Relaxed surfaces of Ta2Te3 (C2/m)

Miller indices refer to the conventional cell with roughly a = 14.7 Å, b = 3.5 Å, c = 12.3 Å, beta = 123.6°. A slab's termination, or an adsorbate's site, needn't be the most stable one. Unless it was free, the lattice is the bulk crystal's, which may come from another functional.

A (20-1) slab (8 Ta and 12 Te atoms), relaxed in r2SCAN+D3(BJ):
20
Lattice="3.5152 0 0 1.7576 10.2624 0 0 0 27.0521" pbc="T T F"
Te 3.515 7.599 7.453
Te 3.515 0.609 8.206
Te 1.758 4.003 8.254
Ta 1.758 6.672 9.412
Ta 3.515 9.17 9.751
Ta 1.758 1.903 10.09
Ta 3.515 4.421 10.373
Te 3.515 7.041 11.534
Te 3.515 0.212 11.63
Te 1.758 3.523 12.331
Te 1.758 7.933 14.721
Te 1.758 0.981 15.422
Te 3.515 4.415 15.518
Ta 3.515 7.035 16.679
Ta 1.758 9.553 16.962
Ta 3.515 2.286 17.301
Ta 1.758 4.784 17.64
Te 1.758 0.585 18.846
Te 1.758 7.453 18.798
Te 3.515 3.856 19.599

A (11-2) slab (20 Ta and 30 Te atoms), relaxed in r2SCAN+D3(BJ):
50
Lattice="7.4991 0 0 0.6914 11.517 0 0 0 29.1699" pbc="T T F"
Te 1.134 8.566 6.274
Te 0.532 1.025 7.023
Te 1.841 4.87 7.051
Ta 0.777 10.195 8.325
Ta 0.917 6.937 8.483
Ta 7.387 4.23 8.815
Te 4.932 2.989 9.185
Te 5.915 6.713 9.388
Te 5.914 10.664 9.51
Ta 7.102 1.354 9.562
Te 1.521 3.099 10.615
Te 2.048 10.806 10.619
Te 2.436 7.086 10.651
Ta 7.563 8.611 10.907
Ta 7.646 5.506 11.336
Ta 6.402 2.831 11.79
Ta 7.116 11.251 12.167
Te 4.159 1.349 12.416
Te 5.145 5.294 12.53
Te 5.252 9.106 12.59
Te 0.562 1.546 13.597
Te 1.114 9.238 13.552
Te 1.571 5.533 13.728
Ta 6.77 7.067 13.941
Ta 6.815 4.035 14.383
Ta 5.579 1.242 14.787
Ta 6.315 9.727 15.229
Te 4.015 11.261 15.442
Te 4.333 3.731 15.573
Te 4.472 7.556 15.618
Te 7.833 7.689 16.58
Te 7.941 11.501 16.64
Te 0.736 3.928 16.754
Ta 5.97 5.544 17.003
Ta 5.992 2.447 17.38
Ta 5.44 11.288 17.834
Ta 5.523 8.184 18.263
Te 3.151 9.708 18.519
Te 3.374 2.178 18.555
Te 3.539 5.989 18.551
Ta 5.292 3.924 19.608
Te 7.171 6.131 19.66
Te 7.17 10.082 19.782
Te 7.462 2.289 19.985
Ta 5.007 1.047 20.355
Ta 4.669 9.857 20.687
Ta 4.809 6.6 20.844
Te 3.054 0.408 22.119
Te 4.363 4.252 22.147
Te 4.452 8.228 22.896

A (001) slab (8 Ta and 12 Te atoms), relaxed in r2SCAN+D3(BJ):
20
Lattice="3.5152 0 0 -1.7576 7.2902 0 0 0 34.8267" pbc="T T F"
Te 0 1.931 6.977
Ta 1.758 1.119 8.905
Te 0 5.879 9.782
Ta 0 0.424 11.136
Te 1.758 2.637 11.164
Ta 1.758 0.92 13.467
Te 1.758 6.056 13.575
Te 0 2.738 14.647
Ta 0 0.296 15.923
Te 0 5.618 17.064
Te 1.758 1.672 17.762
Ta 1.758 6.994 18.904
Te 1.758 4.553 20.179
Te 0 1.235 21.252
Ta 0 6.37 21.359
Te 0 4.653 23.663
Ta 1.758 6.866 23.691
Te 1.758 1.411 25.045
Ta 0 6.171 25.921
Te 1.758 5.359 27.85

A (311) slab (24 Ta and 36 Te atoms), relaxed in r2SCAN+D3(BJ):
60
Lattice="8.9972 0 0 -5.604 12.294 0 0 0 28.1183" pbc="T T F"
Te 3.085 8.869 5.988
Te 5.125 5.787 6.488
Te 4.153 1.708 7.393
Ta 3.241 7.021 8.036
Te 0.009 10.366 8.125
Ta 6.547 0.738 8.252
Ta 2.664 9.921 8.361
Ta 4.512 4.278 8.602
Te 0.744 6.301 8.625
Te 7.186 3.32 8.809
Te 0.001 0.015 9.386
Te 2.326 3.128 9.899
Te 4.047 8.327 10.241
Ta 5.015 1.936 10.259
Ta 1.171 8.635 10.284
Ta 0.739 11.59 10.639
Ta 2.629 5.886 10.725
Te -2.018 11.85 10.676
Te -1.359 7.889 11.122
Te 5.209 4.735 11.26
Te 6.955 1.48 12.22
Te 0.371 4.735 12.216
Ta 2.95 3.609 12.647
Te 1.943 9.851 12.646
Ta -0.829 10.175 12.687
Ta 4.373 0.809 13.048
Te 1.612 1.186 13.051
Ta 0.572 7.447 13.096
Te 3.16 6.316 13.551
Te -3.373 9.497 13.551
Te 4.887 3.092 14.568
Te -1.646 6.274 14.567
Ta 0.942 5.143 15.023
Te -0.098 11.403 15.067
Ta -2.859 11.78 15.07
Ta 2.343 2.415 15.431
Te -0.429 2.738 15.472
Ta -1.436 8.98 15.471
Te 1.143 7.854 15.903
Te 3.555 11.109 15.899
Te 5.301 7.854 16.859
Te 2.872 4.7 16.996
Te 3.532 0.739 17.443
Ta -1.115 6.704 17.394
Ta 0.775 0.999 17.48
Ta 0.343 3.954 17.834
Te 6.464 4.263 17.878
Ta -3.501 10.654 17.859
Te -0.812 9.462 18.22
Te 7.117 0.281 18.732
Te 3.325 9.27 19.309
Te 0.77 6.289 19.494
Ta -2.999 8.312 19.516
Ta -1.15 2.668 19.757
Ta -5.033 11.851 19.866
Te 1.505 2.224 19.993
Ta -1.727 5.569 20.083
Te -2.639 10.881 20.725
Te 5.386 6.803 21.63
Te -1.571 3.72 22.131

A (51-1) slab (24 Ta and 36 Te atoms), relaxed in r2SCAN+D3(BJ):
60
Lattice="11.5377 0 0 4.37 10.5489 0 0 0 26.8638" pbc="T T F"
Te 12.905 8.208 6.144
Te 5.6 8.07 6.705
Te 6.381 1.306 7.319
Te 9.389 6.931 7.406
Ta 10.903 9.196 7.686
Te 10.457 1.001 7.814
Ta 7.939 9.139 7.768
Te 2.677 1.167 7.907
Ta 13.661 9.218 8.504
Ta 5.186 9.709 8.772
Ta 8.084 0.943 9.641
Te 8.001 3.719 9.575
Ta 5.039 0.416 9.659
Te 4.337 3.209 10.095
Te 12.007 3.233 10.106
Te 11.378 8.934 10.3
Te 7.396 8.916 10.396
Te 3.656 8.332 10.591
Ta 10.864 0.782 10.661
Ta 2.378 1.234 10.79
Ta 6.605 2.625 11.732
Ta 9.644 3.148 11.802
Te 9.634 5.935 11.778
Te 5.901 5.413 12.269
Te 13.589 5.381 12.326
Te 8.519 0.678 12.371
Te 4.634 0.664 12.488
Ta 12.453 2.898 12.843
Te 0.887 0.13 12.866
Ta 3.93 3.407 12.932
Ta 8.214 4.913 13.932
Ta 11.229 5.422 14.021
Te 11.257 8.191 13.998
Te 7.51 7.656 14.375
Te 10.093 2.939 14.538
Te 3.625 7.642 14.492
Te 6.243 2.907 14.594
Te 2.51 2.385 15.085
Ta 2.5 5.172 15.062
Ta 5.539 5.695 15.132
Ta 9.766 7.086 16.074
Ta 12.818 7.538 16.203
Te 12.858 10.537 16.273
Te 9.118 9.953 16.467
Te 5.136 9.935 16.564
Te 7.807 5.112 16.769
Te 11.674 5.087 16.758
Ta 4.06 7.378 17.222
Ta 7.105 7.904 17.205
Te 4.143 4.601 17.288
Ta 11.328 9.161 18.092
Ta 14.39 9.651 18.36
Te 9.467 7.153 18.957
Te 13.225 7.319 19.05
Ta 8.575 9.73 19.096
Ta 5.611 9.673 19.178
Te 2.755 1.389 19.458
Te 5.763 7.014 19.545
Te 6.544 0.25 20.159
Te 10.777 0.113 20.72

A (11-3) slab (20 Ta and 30 Te atoms), relaxed in r2SCAN+D3(BJ):
50
Lattice="7.4991 0 0 1.5153 13.4257 0 0 0 27.8652" pbc="T T F"
Te 2.315 7.334 6.996
Te 2.291 11.062 7.06
Te 6.152 0.915 8.214
Te 5.91 4.768 8.498
Ta 8.03 6.444 8.72
Ta 0.462 2.876 8.83
Ta 1.76 9.186 8.965
Te 2.179 0.815 9.263
Ta 1.668 12.223 9.389
Te 6.756 8.682 9.817
Te 2.247 4.739 9.938
Ta 7.241 1.198 10.945
Te 6.841 12.369 10.939
Te 3.269 8.63 11.07
Ta 7.22 4.162 11.183
Ta 0.966 6.926 11.395
Te 4.935 2.661 11.534
Ta 8.405 10.091 11.695
Te 2.773 12.293 11.94
Te 5.992 6.415 12.522
Te 1.4 2.57 12.715
Te 6.08 10.158 13.452
Ta 7.93 12.307 13.601
Te 2.395 6.368 13.696
Ta 6.391 2.069 13.846
Ta 7.651 4.733 14.019
Te 4.147 0.434 14.169
Ta 7.627 7.92 14.264
Te 1.978 10.07 14.414
Te 5.143 4.232 15.15
Te 0.551 0.387 15.343
Te 5.285 7.935 15.926
Ta 7.152 10.137 16.171
Te 1.608 4.141 16.331
Ta 7.092 13.302 16.47
Ta 6.822 2.64 16.683
Te 4.789 11.598 16.795
Ta 6.801 5.604 16.921
Te 1.217 7.859 16.926
Te 4.296 2.063 17.927
Te 8.801 11.546 18.048
Ta 6.39 8.004 18.476
Te 4.363 5.987 18.602
Ta 6.298 11.041 18.9
Ta 6.08 3.925 19.035
Ta 6.012 0.358 19.145
Te 0.632 2.034 19.367
Te 7.89 5.887 19.651
Te 5.767 9.166 20.805
Te 5.742 12.894 20.869

A (31-5) slab (28 Ta and 42 Te atoms), relaxed in r2SCAN+D3(BJ):
70
Lattice="8.9972 0 0 -2.2407 14.5271 0 0 0 28.9464" pbc="T T F"
Te 4.834 6.723 7.026
Te 0.196 5.231 7.271
Te 1.317 0.5 7.356
Te 6.008 10.201 7.64
Ta 6.619 12.923 8.009
Ta 2.5 6.173 8.163
Te 4.152 13.854 8.477
Ta 4.213 8.546 9.032
Te 1.509 8.655 9.129
Te 7.088 3.001 9.265
Ta 8.592 0.72 9.572
Te 3.345 4.15 9.69
Ta 0.551 4.22 9.896
Ta 4.69 11.335 9.863
Te -1.829 12.714 10.597
Te 2.154 12.076 10.679
Ta 2.165 6.456 10.893
Te -0.587 6.489 11.136
Te 4.851 7.449 11.341
Te 4.817 1.17 11.486
Te 1.186 1.978 11.46
Ta 4.499 13.704 11.475
Ta 2.823 9.432 11.557
Ta 7.392 2.037 11.97
Te 0.17 9.967 12.587
Te 4.994 11.02 12.578
Ta 0.144 4.374 12.823
Te 6.375 4.421 13.186
Te 2.717 5.318 13.373
Ta 0.764 7.301 13.49
Ta 2.338 11.582 13.537
Te 0.513 13.671 13.607
Te 8.14 0.016 13.725
Ta 5.357 0.071 14.026
Te 2.973 8.936 14.402
Te 7.176 8.005 14.544
Ta 7.033 2.343 14.921
Te 4.25 2.398 15.221
Te 0.639 3.269 15.339
Ta 7.812 5.358 15.409
Ta 0.389 9.639 15.457
Te -1.564 11.622 15.573
Te 3.774 12.519 15.761
Ta 1.008 12.566 16.124
Te 5.156 5.92 16.369
Te 0.983 6.974 16.36
Ta 4.998 0.377 16.977
Ta 7.326 7.509 17.39
Te 2.207 0.435 17.486
Te 7.573 1.243 17.461
Ta 5.651 3.236 17.471
Te 5.298 9.491 17.606
Te 1.739 10.452 17.811
Ta -1.012 10.484 18.053
Te 2.981 4.227 18.349
Te 7.995 4.864 18.267
Ta 5.46 5.606 19.083
Ta 0.601 12.721 19.05
Te 6.805 12.791 19.257
Ta 3.799 1.694 19.375
Te 3.062 13.939 19.682
Te -0.357 8.285 19.817
Ta 5.937 8.394 19.915
Te 5.998 3.086 20.469
Ta -1.347 10.767 20.783
Ta 3.531 4.017 20.937
Te 4.141 6.739 21.306
Te 2.076 1.913 21.59
Te 0.956 11.709 21.676
Te 5.315 10.218 21.921

A (100) slab (12 Ta and 18 Te atoms), relaxed in r2SCAN+D3(BJ):
30
Lattice="3.5152 0 0 0 12.2596 0 0 0 31.4979" pbc="T T F"
Te 1.758 11.923 6.383
Te 0 4.005 7.255
Ta 0 1.293 7.691
Te 1.758 7.298 8.859
Ta 1.758 3.056 9.24
Ta 0 5.358 9.875
Te 0 1.076 10.342
Te 0 9.454 11.42
Ta 1.758 7.163 11.631
Te 1.758 4.387 11.811
Te 1.758 12.131 13.554
Ta 1.758 9.359 13.7
Te 0 7.087 13.925
Te 0 3.237 15.019
Ta 0 11.182 15.49
Ta 1.758 1.33 16.008
Te 1.758 9.276 16.479
Te 1.758 5.426 17.573
Ta 0 3.154 17.797
Te 0 0.382 17.944
Te 0 8.126 19.687
Ta 0 5.35 19.867
Te 1.758 3.058 20.078
Te 1.758 11.437 21.156
Ta 1.758 7.155 21.623
Ta 0 9.457 22.258
Te 0 5.214 22.639
Ta 1.758 11.219 23.807
Te 1.758 8.508 24.243
Te 0 0.59 25.115

A (10-1) slab (12 Ta and 18 Te atoms), relaxed in r2SCAN+D3(BJ):
30
Lattice="3.5152 0 0 0 12.9085 0 0 0 32.8073" pbc="T T F"
Te 0 9.178 7.445
Te 1.758 0.664 8.245
Ta 0 11.534 8.74
Ta 1.758 9.395 9.705
Te 1.758 6.479 10.082
Te 0 10.848 11.356
Ta 0 7.983 11.639
Te 0 3.624 11.982
Ta 1.758 5.76 12.795
Te 1.758 0.54 13.225
Te 1.758 8.327 13.793
Ta 1.758 3.129 14.224
Te 0 5.246 15.036
Ta 0 0.83 15.351
Te 0 10.949 15.924
Te 1.758 2.351 16.884
Ta 1.758 12.47 17.457
Te 1.758 8.054 17.771
Ta 0 10.172 18.584
Te 0 4.973 19.015
Te 0 12.761 19.582
Ta 0 7.541 20.012
Te 1.758 9.677 20.826
Ta 1.758 5.318 21.169
Te 1.758 2.453 21.452
Te 0 6.821 22.726
Ta 0 3.906 23.102
Ta 1.758 1.767 24.068
Te 0 12.636 24.562
Te 1.758 4.122 25.363

A (312) slab (24 Ta and 36 Te atoms), relaxed in r2SCAN+D3(BJ):
60
Lattice="8.9972 0 0 1.3331 14.0694 0 0 0 27.1868" pbc="T T F"
Te 7.582 11.767 6.063
Te 2.489 2.657 7.21
Te 6.837 7.93 7.809
Ta 5.983 13.1 7.754
Te 3.437 12.743 8.204
Ta 7.195 10.679 8.543
Ta 9.269 7.105 8.754
Te 9.888 9.77 8.81
Te 8.29 4.486 9.122
Te 5.459 0.869 9.437
Ta 1.959 4.112 9.363
Ta 2.584 1.228 9.567
Te 2.752 6.628 9.946
Te 5.079 9.751 10.111
Te 0.094 0.626 10.434
Ta 5.387 12.579 10.416
Ta 7.778 8.665 10.554
Te 7.985 11.563 11.071
Ta 9.098 6.16 11.354
Te 6.338 6.431 11.429
Te 3.385 2.942 11.526
Ta 0.552 3.195 11.536
Te 3.133 11.788 12.063
Ta 2.061 0.566 12.441
Te 9.759 8.583 12.516
Te 7.04 2.65 12.566
Ta 5.75 10.781 12.701
Te 5.976 13.612 13.069
Ta 7.201 8.068 13.526
Te 1.374 4.827 13.624
Te 4.441 8.428 13.563
Ta 7.611 5.187 13.661
Te 10.169 13.712 14.118
Ta 9.062 2.474 14.486
Te 7.771 10.605 14.621
Te 5.053 4.671 14.671
Ta 3.754 12.689 14.746
Te 2.682 1.467 15.123
Ta 5.262 10.06 15.65
Te 2.43 10.313 15.661
Te 8.474 6.823 15.758
Ta 5.714 7.094 15.833
Te 6.827 1.692 16.115
Ta 7.033 4.59 16.633
Ta 0.428 0.676 16.771
Te 5.721 12.629 16.753
Te 0.735 3.504 17.076
Te 3.063 6.627 17.241
Ta 3.231 12.027 17.62
Te 9.353 12.386 17.75
Ta 3.856 9.143 17.824
Te 6.522 8.769 18.065
Te 4.924 3.484 18.377
Ta 5.543 6.15 18.433
Ta 7.616 2.576 18.644
Te 2.377 0.512 18.982
Ta 8.829 0.154 19.433
Te 7.975 5.325 19.377
Te 3.325 10.598 19.977
Te 7.23 1.488 21.124

A (110) slab (16 Ta and 24 Te atoms), relaxed in r2SCAN+D3(BJ):
40
Lattice="7.4991 0 0 -0.9564 10.3678 0 0 0 27.7084" pbc="T T F"
Te 6.842 0.417 6.791
Te 4.571 3.943 7.365
Ta 6.381 6.154 8.091
Te 0.627 4.159 8.59
Ta 6.159 2.177 8.758
Te 4.041 7.33 8.875
Ta 5.655 9.567 9.168
Te 0.434 8.051 9.305
Ta 5.482 4.691 10.019
Te 4.357 0.518 10.123
Te 0.362 1.107 10.763
Ta 5.846 7.2 11.191
Te 3.202 3.862 11.251
Ta 5.581 2.509 11.965
Te -0.197 4.793 12.053
Te 3.402 7.671 12.347
Ta 5.029 9.969 12.417
Te -0.141 8.572 13.025
Ta 4.776 5.215 13.168
Te 3.732 0.993 13.549
Te 7.147 1.607 14.159
Ta 5.146 7.752 14.541
Te 2.564 4.395 14.683
Ta 4.893 2.998 15.291
Te 6.52 5.296 15.362
Ta 5.298 0.09 15.744
Te 2.62 8.175 15.655
Ta 4.077 5.767 16.518
Te -0.778 9.105 16.457
Te 3.018 1.493 16.946
Te 6.522 2.082 17.586
Ta 4.44 8.276 17.69
Te 1.989 4.916 18.404
Ta 4.268 3.4 18.541
Te 5.881 5.638 18.833
Ta 4.72 0.423 18.95
Te 1.797 8.808 19.119
Ta 3.541 6.813 19.618
Te 5.352 9.024 20.343
Te 4.036 2.183 20.917
